Relaxed point defects in HfZr3N (Pmn21)

Each is one defect in a periodic cell, named by the atoms that it adds and removes. Nearby atoms may have rearranged, and its site needn't be the most stable one. Unless it was free, the lattice is the bulk crystal's, which may come from another functional.

One N vacancy (Hf12N11Zr36), relaxed in r2SCAN:
59
Lattice="0 -11.325 -5.1901 6.5343 -5.6625 -10.3802 6.5343 5.6625 10.3802" pbc="T T T"
Zr 6.534 -12.265 -12.983
Zr 4.893 -13.283 -10.39
Zr 8.175 -13.283 -10.39
Hf 6.534 -10.327 -10.378
N 6.534 -8.511 -9.106
Hf 3.266 -12.316 -7.773
Zr 6.534 -12.304 -7.817
Hf 9.803 -12.316 -7.773
Zr 4.905 -9.366 -7.794
Zr 8.164 -9.366 -7.794
Zr 6.534 -6.613 -7.842
N 3.269 -8.478 -6.508
N 9.8 -8.478 -6.508
Zr 3.252 -10.342 -5.215
Hf 6.534 -10.332 -5.177
Zr 9.817 -10.342 -5.215
Zr 1.66 -7.577 -5.2
Zr 4.905 -7.616 -5.204
Zr 8.163 -7.616 -5.204
Zr 11.408 -7.577 -5.2
Zr 3.273 -4.692 -5.22
Hf 6.534 -4.658 -5.184
Zr 9.796 -4.692 -5.22
N 6.534 -8.512 -3.914
N 6.534 -2.841 -3.916
Zr 1.656 -9.411 -2.602
Zr 4.905 -9.374 -2.601
Zr 8.163 -9.374 -2.601
Zr 11.413 -9.411 -2.602
Hf 3.256 -6.664 -2.591
Hf 9.813 -6.664 -2.591
Zr 6.534 -6.64 -2.63
Zr 1.634 -3.706 -2.609
Zr 4.899 -3.701 -2.607
Zr 8.169 -3.701 -2.607
Zr 11.434 -3.706 -2.609
N 3.267 -8.481 -1.321
N 9.802 -8.481 -1.321
N 3.266 -2.815 -1.319
N 9.803 -2.815 -1.319
Zr 4.898 -7.622 -0.009
Zr 8.17 -7.622 -0.009
Zr 3.266 -4.692 -0.036
Hf 6.534 -4.663 0.006
Zr 9.802 -4.692 -0.036
Zr 1.639 -1.958 -0.005
Zr 4.897 -1.96 -0.006
Zr 8.171 -1.96 -0.006
Zr 11.43 -1.958 -0.005
N 6.534 -2.855 1.278
Zr 6.534 -6.64 2.567
Zr 4.894 -3.705 2.584
Zr 8.175 -3.705 2.584
Hf 3.271 -0.994 2.601
Zr 6.534 -0.989 2.573
Hf 9.797 -0.994 2.601
Hf 6.534 -4.691 5.17
Hf 6.534 0.981 5.214
N 6.534 2.819 6.468
